Relaxed point defects in AgF3 (C2/c)

Each is one defect in a periodic cell, named by the atoms that it adds and removes. Nearby atoms may have rearranged, and its site needn't be the most stable one. Unless it was free, the lattice is the bulk crystal's, which may come from another functional.

Ag in place of one F atom (Ag17F47, charge -4), loosely relaxed in r2SCAN:
64
Lattice="5.0703 -8.7756 0.0318 5.0703 8.7756 0.0318 -1.5906 0 10.1989" pbc="T T T"
Ag 4.867 -0.004 0.045
Ag 7.539 4.375 0.064
Ag 9.871 -0.275 0.175
F 6.506 -5.804 0.64
F 4.128 -4.363 1.093
F 6.676 -2.967 1.232
F 4.026 -1.285 1.227
F 6.465 -0.066 1.19
F 4.082 -7.3 1.26
F 1.351 -2.679 1.332
F 1.439 0.109 1.314
F 6.732 3.15 1.298
F 4.113 1.672 1.426
F 4.033 4.371 1.571
F 8.867 -1.405 1.751
Ag 4.603 -5.823 2.435
Ag 2.036 -1.318 2.519
Ag 7.125 -1.433 2.722
Ag 4.708 2.996 2.704
F 5.175 -4.368 3.583
F 2.706 -2.694 3.712
F 5.379 -1.278 3.748
F 2.733 0.101 3.662
F 5.075 -7.124 3.821
F 5.423 1.581 3.82
F 7.674 3.218 3.808
F 2.618 3.116 3.938
F 0.206 -1.15 3.982
F 5.164 4.455 3.997
F 7.689 -2.959 4.128
F 7.857 -0.024 4.227
Ag 1.79 -4.376 5.045
Ag 4.388 -0.008 4.971
Ag 1.763 4.407 5.109
Ag -0.619 0.058 5.278
F 3.518 -4.408 6.086
F 0.911 3.005 6.148
F 3.408 -1.534 6.221
F 3.608 1.381 6.181
F 5.996 -3.074 6.319
F 1.087 0.093 6.311
F 1.016 -3.196 6.351
F 5.923 -0.186 6.426
F 6.128 2.657 6.372
F 3.596 7.138 6.457
F 3.494 4.35 6.617
F 3.752 -7.595 6.875
Ag 3.776 -2.976 7.461
Ag 1.867 1.623 7.556
Ag 6.319 1.249 7.696
Ag 3.977 5.798 7.814
F 4.174 -4.479 8.64
F 4.082 -1.659 8.844
Ag 4.335 -6.812 8.875
F 1.772 3.253 8.908
F 1.641 -3.178 8.965
F 6.671 -0.147 9.014
F 4.072 1.266 8.985
F 7.028 2.571 8.974
F 4.395 7.312 8.991
F 1.594 0.185 9.216
F 4.307 4.323 9.177
F 7.04 -2.787 9.313
Ag 5.981 -4.205 10.167

Ag in place of one F atom (Ag17F47, charge +3, atomic moments summing to 1 μB), loosely relaxed in r2SCAN:
64
Lattice="5.0703 -8.7756 0.0318 5.0703 8.7756 0.0318 -1.5906 0 10.1989" pbc="T T T"
Ag 4.921 7.467 0.046
Ag 7.635 -4.257 0.181
Ag 5.009 0.044 0.151
F 6.51 -5.444 1.168
F 3.995 -1.157 1.24
F 1.263 -0.082 1.174
F 4.008 -4.313 1.324
F 6.549 3.282 1.255
F 6.38 6.131 1.328
F 3.999 -7.045 1.441
F 4.031 1.744 1.388
F 6.453 -2.533 1.476
F 8.77 -1.168 1.518
F 4 4.538 1.541
F 6.416 0.243 1.599
Ag 2.057 -1.292 2.485
Ag 4.658 -5.72 2.597
Ag 4.667 3.025 2.652
Ag 7.05 -1.237 2.752
F 2.762 0.175 3.649
F 2.701 -2.599 3.713
F 5.265 -4.265 3.834
F 0.262 -1.079 3.775
F 5.279 1.63 3.822
F 5.237 -7.024 3.892
F 2.697 -5.613 3.949
F 7.714 -2.628 3.873
F 2.646 3.253 3.86
F 5.258 4.431 3.929
F 5.155 -1.241 3.975
F 7.755 0.103 4.04
Ag 4.251 0.055 5.045
Ag 1.795 -4.376 5.077
Ag 6.817 -4.377 5.113
Ag -0.661 -0.024 5.078
F 3.407 1.355 6.138
F 0.933 -3.135 6.229
F 1.032 -0.096 6.249
F 3.395 -4.279 6.305
F 3.58 7.01 6.281
F 5.938 -3.245 6.381
F 3.313 -1.436 6.385
F 3.307 4.22 6.354
F 5.692 -0.188 6.472
F 0.77 2.701 6.522
F 3.548 -7.702 6.551
F 6.045 2.604 6.57
Ag 4.023 5.649 7.544
Ag 3.861 -2.798 7.629
Ag 1.54 1.248 7.633
Ag 4.07 -6.078 7.772
Ag 6.362 1.141 7.778
F 4.615 7.13 8.752
F 2.322 -6.339 8.878
F 4.612 -4.292 8.875
F 1.962 -3.457 8.935
F 1.977 -0.167 8.912
F 4.485 4.25 8.892
F 4.313 -1.502 8.956
F 6.944 -0.288 8.956
F 1.662 2.586 9.013
F 4.373 1.246 9.217
F 2.122 5.801 9.382
Ag 6.007 4.292 10.223

Ag in place of one F atom (Ag17F47, charge -3, atomic moments summing to 1 μB), loosely relaxed in r2SCAN:
64
Lattice="5.0703 -8.7756 0.0318 5.0703 8.7756 0.0318 -1.5906 0 10.1989" pbc="T T T"
Ag 7.546 4.38 0.068
Ag 9.867 -0.277 0.181
F 6.496 -5.804 0.598
F 4.135 -4.371 1.101
F 6.683 -2.973 1.227
F 4.009 -1.264 1.193
F 6.463 -0.049 1.201
F 4.066 -7.283 1.262
F 1.42 0.107 1.306
F 6.733 3.162 1.303
F 4.114 1.671 1.42
F 6.4 6.109 1.38
F 4.044 4.36 1.57
F 8.837 -1.372 1.754
Ag 4.6 -5.821 2.443
Ag 2.032 -1.313 2.516
Ag 7.111 -1.408 2.728
Ag 4.724 2.985 2.699
F 5.178 -4.383 3.596
F 2.737 0.109 3.645
F 2.694 -2.679 3.699
F 5.351 -1.343 3.724
F 5.079 -7.111 3.82
F 5.426 1.571 3.819
F 7.661 3.214 3.814
F 2.654 3.143 3.933
F 0.201 -1.119 3.983
F 5.183 4.448 4.009
F 7.697 -2.924 4.106
F 7.854 -0.004 4.258
Ag 4.385 -0.024 4.972
Ag 1.781 -4.389 5.05
Ag 1.79 4.42 5.098
Ag -0.624 0.073 5.29
F 3.483 -4.425 6.079
F 0.952 2.979 6.145
F 3.39 -1.544 6.222
F 3.586 1.35 6.197
F 5.987 -3.09 6.299
F 1.082 0.1 6.311
F 1.016 -3.213 6.353
F 5.911 -0.2 6.436
F 6.11 2.621 6.396
F 3.603 7.151 6.48
F 3.492 4.381 6.628
F 3.754 -7.585 6.9
Ag 3.77 -2.984 7.451
Ag 1.816 1.65 7.556
Ag 6.317 1.219 7.709
Ag 3.984 5.815 7.83
F 4.202 -4.494 8.607
F 4.108 -1.674 8.83
Ag 4.301 -6.807 8.89
F 1.786 3.261 8.913
F 1.659 -3.189 8.965
F 6.678 -0.191 9.02
F 4.093 1.269 8.987
F 7.019 2.539 8.978
F 4.431 7.326 9.002
F 1.643 0.189 9.14
F 4.313 4.343 9.182
F 7.044 -2.782 9.355
Ag 5.983 -4.203 10.174
Ag 3.292 -0.004 10.225
